Relaxed structures: Fm-3m Al(100) on P63mc MgTe(10-10)

13 cells of Al(100) on 3 of MgTe(10-10), with [01-2] along [1-21-3]; the film is strained by +2.8% and −3.9% in the plane and +0.8% along its normal. The learned potential PET-MAD placed the film on the substrate, for up to three pairs of terminations. DFT then relaxed up to 6 Å on each side of the interface, with the rest of the substrate held and the rest of the film rigid, and the same atoms of each slab alone.

The interface (Al78Mg30Te30), relaxed in r2SCAN+rVV10:
138
Lattice="4.5544 7.4361 0 -9.1088 7.4361 0 0 0 43.2" pbc="T T F"
Te -4.556 4.424 6.552
Te -0.002 4.424 6.552
Te -4.556 11.861 6.552
Mg -4.553 6.939 7.412
Mg 0.001 6.939 7.412
Mg -4.553 14.375 7.412
Mg -2.278 3.749 7.975
Mg 2.276 3.749 7.975
Mg -2.278 11.185 7.975
Te -6.829 8.317 8.109
Te -2.275 8.317 8.109
Te 2.28 8.317 8.109
Te -2.277 4.636 10.679
Te 2.277 4.636 10.679
Te -2.277 12.072 10.679
Mg -6.833 7.42 10.771
Mg -2.279 7.42 10.771
Mg 2.276 7.42 10.771
Te 0 0.947 12.024
Mg -4.554 3.738 12.024
Mg 0 3.738 12.024
Te -4.554 8.383 12.024
Te 0 8.383 12.024
Mg -4.554 11.174 12.024
Mg 0 0.02 14.654
Te -4.554 4.665 14.654
Te 0 4.665 14.654
Mg -4.554 7.456 14.654
Mg 0 7.456 14.654
Te -4.554 12.101 14.654
Mg -2.277 3.738 15.969
Mg 2.277 3.738 15.969
Te -6.832 8.383 15.969
Te -2.277 8.383 15.969
Te 2.277 8.383 15.969
Mg -2.277 11.174 15.969
Te -2.277 4.665 18.598
Te 2.277 4.665 18.598
Mg -6.832 7.456 18.598
Mg -2.277 7.456 18.598
Mg 2.277 7.456 18.598
Te -2.277 12.101 18.598
Te -0.003 0.979 19.843
Mg -4.555 3.771 19.935
Mg -0.002 3.769 19.93
Te -4.559 8.396 19.898
Te -0.003 8.416 19.851
Mg -4.551 11.188 19.93
Mg -0.053 7.437 22.437
Mg 4.512 7.419 22.414
Mg -4.581 7.488 22.526
Te -4.485 4.726 22.566
Te 0.01 4.677 22.569
Te -4.498 12.098 22.581
Te 2.236 8.445 23.617
Te -6.921 8.428 23.712
Te -2.267 8.539 23.679
Mg 2.313 3.801 23.91
Mg -2.248 3.785 23.988
Mg -2.168 11.342 24.011
Al -7.731 7.9 26.398
Al 2.081 8.448 26.371
Al -1.779 9.015 26.409
Al -0.376 2.781 26.598
Al 1.734 4.505 26.621
Al -2.154 5.069 26.591
Al -5.991 5.593 26.554
Al -0.034 6.749 26.61
Al -3.942 7.328 26.6
Al -5.602 9.654 26.602
Al 0.304 10.754 26.565
Al -3.538 11.348 26.623
Al -5.252 13.625 26.574
Al -0.553 0.755 28.558
Al -2.32 3.032 28.589
Al -0.217 4.771 28.622
Al -4.068 5.343 28.618
Al 1.894 6.51 28.593
Al -1.966 7.076 28.581
Al -5.832 7.634 28.582
Al 0.144 8.764 28.565
Al -3.699 9.328 28.599
Al -7.57 9.895 28.583
Al -1.607 11.046 28.612
Al -5.471 11.636 28.641
Al -3.361 13.362 28.609
Al -0.386 2.76 30.628
Al 1.708 4.486 30.627
Al -2.139 5.062 30.623
Al -5.994 5.629 30.625
Al -0.039 6.781 30.633
Al -3.901 7.352 30.625
Al -7.759 7.925 30.6
Al 2.066 8.486 30.583
Al -1.774 9.045 30.596
Al -5.635 9.617 30.62
Al 0.321 10.773 30.633
Al -3.538 11.35 30.629
Al -5.297 13.643 30.636
Al -0.562 0.767 32.627
Al -2.314 3.055 32.627
Al -0.212 4.771 32.627
Al -4.065 5.343 32.627
Al 1.89 6.487 32.627
Al -1.963 7.059 32.627
Al -5.817 7.631 32.627
Al 0.139 8.775 32.627
Al -3.715 9.347 32.627
Al -7.569 9.919 32.627
Al -1.613 11.063 32.627
Al -5.467 11.636 32.627
Al -3.365 13.351 32.627
Al -0.387 2.768 34.65
Al 1.715 4.484 34.65
Al -2.139 5.056 34.65
Al -5.993 5.628 34.65
Al -0.037 6.772 34.65
Al -3.891 7.344 34.65
Al -7.744 7.916 34.65
Al 2.065 8.488 34.65
Al -1.789 9.06 34.65
Al -5.642 9.632 34.65
Al 0.313 10.776 34.65
Al -3.54 11.348 34.65
Al -5.292 13.636 34.65
Al -0.561 0.765 36.69
Al -2.313 3.053 36.69
Al -0.211 4.769 36.69
Al -4.064 5.341 36.69
Al 1.891 6.485 36.69
Al -1.962 7.057 36.69
Al -5.816 7.629 36.69
Al 0.14 8.773 36.69
Al -3.714 9.345 36.69
Al -7.568 9.917 36.69
Al -1.612 11.061 36.69
Al -5.466 11.633 36.69
Al -3.364 13.349 36.69

The strained slab of Fm-3m Al(100) alone (Al78), relaxed in r2SCAN+rVV10:
78
Lattice="4.5544 7.4361 0 -9.1088 7.4361 0 0 0 24" pbc="T T F"
Al -0.396 2.776 6.949
Al 1.707 4.492 6.949
Al -2.147 5.064 6.949
Al -6 5.635 6.948
Al -0.045 6.78 6.949
Al -3.899 7.352 6.949
Al -7.752 7.924 6.948
Al 2.058 8.496 6.949
Al -1.797 9.067 6.948
Al -5.65 9.64 6.949
Al 0.306 10.783 6.949
Al -3.549 11.356 6.949
Al -5.3 13.644 6.949
Al -0.57 0.773 8.998
Al -2.322 3.061 8.998
Al -0.22 4.777 8.998
Al -4.074 5.349 8.998
Al 1.882 6.493 8.998
Al -1.972 7.065 8.998
Al -5.826 7.637 8.998
Al 0.13 8.781 8.998
Al -3.724 9.353 8.998
Al -7.577 9.925 8.998
Al -1.622 11.069 8.998
Al -5.475 11.641 8.998
Al -3.373 13.357 8.998
Al -0.395 2.775 11.011
Al 1.707 4.491 11.011
Al -2.147 5.063 11.011
Al -6.001 5.635 11.011
Al -0.045 6.779 11.011
Al -3.899 7.351 11.011
Al -7.752 7.923 11.011
Al 2.057 8.495 11.011
Al -1.797 9.067 11.011
Al -5.65 9.639 11.011
Al 0.305 10.783 11.011
Al -3.548 11.355 11.011
Al -5.3 13.643 11.011
Al -0.571 0.773 13.012
Al -2.322 3.061 13.012
Al -0.22 4.777 13.012
Al -4.074 5.349 13.012
Al 1.882 6.493 13.012
Al -1.972 7.065 13.012
Al -5.826 7.637 13.012
Al 0.13 8.781 13.012
Al -3.724 9.353 13.012
Al -7.577 9.925 13.012
Al -1.622 11.069 13.012
Al -5.475 11.641 13.012
Al -3.373 13.357 13.012
Al -0.396 2.774 15.036
Al 1.706 4.49 15.036
Al -2.148 5.062 15.036
Al -6.001 5.634 15.036
Al -0.046 6.778 15.036
Al -3.899 7.35 15.036
Al -7.753 7.922 15.036
Al 2.056 8.494 15.036
Al -1.797 9.066 15.036
Al -5.651 9.638 15.036
Al 0.305 10.782 15.036
Al -3.549 11.354 15.036
Al -5.301 13.642 15.036
Al -0.57 0.771 17.075
Al -2.321 3.059 17.075
Al -0.219 4.775 17.075
Al -4.073 5.347 17.075
Al 1.883 6.491 17.075
Al -1.971 7.063 17.075
Al -5.825 7.635 17.075
Al 0.131 8.779 17.075
Al -3.723 9.351 17.075
Al -7.576 9.923 17.075
Al -1.621 11.067 17.075
Al -5.474 11.639 17.075
Al -3.372 13.355 17.075
